Relaxed structures: Fm-3m YH2(111) on P63/mmc La(0001)

1 cell of YH2(111) on 1 of La(0001), with [1-10] along [11-20]; the film is strained by +2.2% and +2.2% in the plane and −0.5% along its normal. The learned potential PET-MAD placed the film on the substrate, for up to three pairs of terminations. DFT then relaxed up to 6 Å on each side of the interface, with the rest of the substrate held and the rest of the film rigid, and the same atoms of each slab alone.

The strained slab of Fm-3m YH2(111) alone (8 H and 4 Y atoms), relaxed in r2SCAN+rVV10:
12
Lattice="3.7503 0 0 -1.8751 3.2478 0 0 0 24" pbc="T T F"
H 2.082 1.909 6.725
Y 0.204 0.827 7.642
H 0.206 2.992 8.22
H 0.208 0.824 9.802
Y 0.209 2.988 10.507
H 2.081 1.907 11.262
H 0.211 2.987 12.759
Y 2.087 1.902 13.485
H 0.21 0.821 14.231
H 2.082 1.903 15.784
Y 0.212 0.819 16.419
H 0.213 2.993 17.321
